Relaxed surfaces of Ni3N (P6322)

Miller indices refer to the conventional cell with roughly a = 4.6 Å, c = 4.2 Å. A slab's termination, or an adsorbate's site, needn't be the most stable one. Unless it was free, the lattice is the bulk crystal's, which may come from another functional.

A (11-21) slab with O added as an adsorbate (N20Ni60O), relaxed in r2SCAN with the first 41 atoms held:
81
Lattice="7.9218 0 0 0 9.6311 0 0 0 24.0426" pbc="T T F"
N 5.302 8.743 5.95
Ni 5.286 0.717 6.611
Ni 7.857 0.76 6.689
N 6.579 2.051 6.683
Ni 1.295 5.518 6.736
Ni 3.833 5.503 6.692
N 2.553 6.796 6.657
Ni 2.786 0.818 6.771
Ni 6.786 5.563 6.783
Ni 3.906 8.119 6.8
Ni 5.288 3.304 6.916
Ni 1.326 8.116 6.93
Ni 6.618 8.082 6.886
Ni 2.575 3.337 6.981
Ni 7.884 3.319 7.008
N 1.362 0.17 7.639
N 5.305 4.984 7.632
Ni 1.293 1.824 8.591
Ni 3.99 1.832 8.6
Ni 6.621 1.829 8.614
Ni 2.67 6.646 8.6
Ni 5.244 6.649 8.551
Ni 0.015 6.65 8.624
N 6.595 7.933 8.747
N 2.638 3.119 8.75
Ni 1.268 4.396 8.905
Ni 3.976 4.404 8.935
Ni 0.015 9.221 8.916
Ni 2.662 9.188 8.919
Ni 5.266 9.218 8.926
Ni 6.586 4.388 8.953
N 5.304 1.25 9.778
N 1.349 6.061 9.778
Ni 2.666 2.911 10.607
Ni 5.254 2.903 10.643
Ni 7.919 2.885 10.597
Ni 1.289 7.715 10.63
Ni 3.978 7.715 10.588
Ni 6.626 7.719 10.606
N 6.593 4.193 10.789
N 2.633 9.003 10.753
Ni 1.293 0.664 10.897
Ni 3.96 0.679 10.942
Ni 6.628 0.662 10.943
Ni 2.673 5.479 10.928
Ni 5.255 5.487 10.912
Ni 0.014 5.482 10.951
N 1.343 2.314 11.765
N 5.308 7.146 11.767
Ni 1.313 3.978 12.612
Ni 3.973 3.983 12.614
Ni 6.624 4 12.616
Ni 0.011 8.791 12.6
Ni 2.648 8.82 12.592
Ni 5.247 8.802 12.628
N 6.594 0.451 12.799
N 2.64 5.277 12.781
Ni 0.023 1.729 12.945
Ni 2.648 1.714 12.945
Ni 3.984 6.564 12.932
Ni 6.621 6.553 12.943
Ni 5.239 1.738 12.96
Ni 1.284 6.544 12.964
N 5.289 3.398 13.891
N 1.347 8.214 13.875
Ni 1.298 0.26 14.601
Ni 6.583 0.282 14.624
Ni 2.665 5.145 14.645
Ni 5.28 5.095 14.584
Ni 3.908 0.311 14.754
Ni 6.727 2.792 14.761
Ni 3.844 2.857 14.843
Ni 7.883 5.053 14.754
Ni 2.804 7.642 14.755
Ni 7.849 7.635 14.84
N 2.562 1.543 14.851
Ni 1.289 2.873 14.946
N 6.546 6.361 14.855
Ni 5.294 7.674 14.961
N 1.378 4.476 15.604
O 5.276 9.286 15.749

A (11-21) slab with H added as an adsorbate (HN16Ni48), relaxed in RPBE with the first 33 atoms held:
65
Lattice="8.0671 0 0 0 9.8486 0 0 0 22.1876" pbc="T T F"
N 5.395 8.934 5.941
Ni 5.395 0.721 6.613
Ni 8.007 0.778 6.717
N 6.705 2.086 6.684
Ni 1.327 5.641 6.735
Ni 3.904 5.627 6.715
N 2.607 6.943 6.654
Ni 2.833 0.813 6.805
Ni 6.907 5.67 6.808
Ni 3.98 8.293 6.81
Ni 5.404 3.366 6.933
Ni 6.709 8.265 6.926
Ni 2.62 3.399 7.01
Ni 8.027 3.376 7.016
Ni 1.366 8.283 6.958
N 1.38 0.151 7.68
N 5.397 5.077 7.662
Ni 2.719 6.776 8.646
Ni 5.341 6.774 8.62
Ni 1.315 1.837 8.66
Ni 4.079 1.87 8.661
Ni 6.74 1.855 8.663
Ni 0.018 6.788 8.681
N 2.682 3.159 8.81
N 6.717 8.083 8.823
Ni 1.295 4.477 8.947
Ni 4.047 4.479 8.988
Ni 6.691 4.469 9.018
Ni 0.019 9.406 8.981
Ni 2.692 9.389 8.999
Ni 5.368 9.402 8.986
N 5.42 1.245 9.844
N 1.386 6.173 9.844
Ni 0.013 2.938 10.698
Ni 2.664 2.946 10.668
Ni 5.332 2.94 10.74
Ni 1.318 7.864 10.701
Ni 4.054 7.856 10.698
Ni 6.718 7.875 10.686
N 6.717 4.259 10.876
N 2.682 9.173 10.858
Ni 4.058 0.615 11.013
Ni 6.748 0.638 11.044
Ni 0.046 5.55 11.024
Ni 2.709 5.566 11.023
Ni 5.354 5.581 11.039
Ni 1.316 0.653 11.052
N 1.373 2.336 12.015
N 5.417 7.264 12.011
Ni 3.998 4.035 12.67
Ni 6.664 4.027 12.678
Ni 1.366 4.052 12.743
Ni 2.652 8.975 12.737
Ni 5.396 8.977 12.739
Ni 2.874 1.739 12.879
Ni 5.367 1.771 12.945
Ni 6.893 6.632 12.886
Ni 8.013 9.019 12.899
N 6.652 0.466 13.016
Ni 7.946 1.798 12.97
N 2.681 5.322 12.993
Ni 3.979 6.641 12.978
Ni 1.39 6.664 13.098
N 1.359 8.322 13.909
H 1.366 8.416 14.93

A (11-21) slab with H added as an adsorbate (HN16Ni48), relaxed in RPBE with the first 33 atoms held:
65
Lattice="8.0671 0 0 0 9.8486 0 0 0 22.1876" pbc="T T F"
N 5.395 8.934 5.941
Ni 5.395 0.721 6.613
Ni 8.007 0.778 6.717
N 6.705 2.086 6.684
Ni 1.327 5.641 6.735
Ni 3.904 5.627 6.715
N 2.607 6.943 6.654
Ni 2.833 0.813 6.805
Ni 6.907 5.67 6.808
Ni 3.98 8.293 6.81
Ni 5.404 3.366 6.933
Ni 6.709 8.265 6.926
Ni 2.62 3.399 7.01
Ni 8.027 3.376 7.016
Ni 1.366 8.283 6.958
N 1.38 0.151 7.68
N 5.397 5.077 7.662
Ni 2.719 6.776 8.646
Ni 5.341 6.774 8.62
Ni 1.315 1.837 8.66
Ni 4.079 1.87 8.661
Ni 6.74 1.855 8.663
Ni 0.018 6.788 8.681
N 2.682 3.159 8.81
N 6.717 8.083 8.823
Ni 1.295 4.477 8.947
Ni 4.047 4.479 8.988
Ni 6.691 4.469 9.018
Ni 0.019 9.406 8.981
Ni 2.692 9.389 8.999
Ni 5.368 9.402 8.986
N 5.42 1.245 9.844
N 1.386 6.173 9.844
Ni 0.006 2.936 10.693
Ni 5.33 2.937 10.739
Ni 2.66 2.953 10.664
Ni 1.339 7.866 10.698
Ni 4.054 7.862 10.705
Ni 6.726 7.873 10.687
N 6.703 4.259 10.876
N 2.688 9.186 10.865
Ni 4.051 0.632 11.005
Ni 6.745 0.641 11.047
Ni 0.041 5.549 11.021
Ni 2.704 5.559 11.035
Ni 5.335 5.57 11.033
Ni 1.318 0.646 11.08
N 1.34 2.346 12.011
N 5.411 7.258 12.003
Ni 3.992 4.036 12.745
Ni 6.68 4.019 12.673
Ni 1.355 4.064 12.735
Ni 5.401 8.97 12.725
Ni 2.682 9.005 12.759
Ni 2.852 1.792 12.896
Ni 6.864 6.598 12.88
Ni 8.018 8.962 12.882
N 6.649 0.46 13.023
Ni 5.354 1.757 13.012
Ni 7.931 1.786 12.967
N 2.658 5.344 13
Ni 3.969 6.641 12.968
Ni 1.353 6.705 13.077
H 4.111 2.596 13.742
N 1.373 8.338 13.75

A (11-21) slab with H added as an adsorbate (HN16Ni48), relaxed in RPBE with the first 33 atoms held:
65
Lattice="8.0671 0 0 0 9.8486 0 0 0 22.1876" pbc="T T F"
N 5.395 8.934 5.941
Ni 5.395 0.721 6.613
Ni 8.007 0.778 6.717
N 6.705 2.086 6.684
Ni 1.327 5.641 6.735
Ni 3.904 5.627 6.715
N 2.607 6.943 6.654
Ni 2.833 0.813 6.805
Ni 6.907 5.67 6.808
Ni 3.98 8.293 6.81
Ni 5.404 3.366 6.933
Ni 6.709 8.265 6.926
Ni 2.62 3.399 7.01
Ni 8.027 3.376 7.016
Ni 1.366 8.283 6.958
N 1.38 0.151 7.68
N 5.397 5.077 7.662
Ni 2.719 6.776 8.646
Ni 5.341 6.774 8.62
Ni 1.315 1.837 8.66
Ni 4.079 1.87 8.661
Ni 6.74 1.855 8.663
Ni 0.018 6.788 8.681
N 2.682 3.159 8.81
N 6.717 8.083 8.823
Ni 1.295 4.477 8.947
Ni 4.047 4.479 8.988
Ni 6.691 4.469 9.018
Ni 0.019 9.406 8.981
Ni 2.692 9.389 8.999
Ni 5.368 9.402 8.986
N 5.42 1.245 9.844
N 1.386 6.173 9.844
Ni 0.006 2.94 10.707
Ni 2.664 2.948 10.673
Ni 5.328 2.942 10.718
Ni 1.341 7.864 10.698
Ni 4.052 7.864 10.704
Ni 6.727 7.875 10.685
N 6.705 4.26 10.874
N 2.688 9.188 10.864
Ni 4.056 0.64 11.014
Ni 6.752 0.643 11.043
Ni 0.041 5.541 11.032
Ni 2.702 5.554 11.032
Ni 5.347 5.586 11.02
Ni 1.309 0.64 11.058
N 1.371 2.336 12.016
N 5.407 7.268 12.001
Ni 1.368 4.048 12.743
Ni 6.663 4.023 12.694
Ni 5.4 8.991 12.715
Ni 4.006 4.043 12.757
Ni 2.679 9.007 12.761
Ni 2.859 1.744 12.89
Ni 6.861 6.617 12.879
Ni 8.023 8.958 12.877
N 6.657 0.457 13.015
Ni 5.389 1.792 13.006
Ni 7.967 1.763 12.972
N 2.667 5.334 12.988
Ni 3.966 6.65 12.966
Ni 1.356 6.697 13.074
H 5.292 3.349 13.62
N 1.375 8.33 13.749
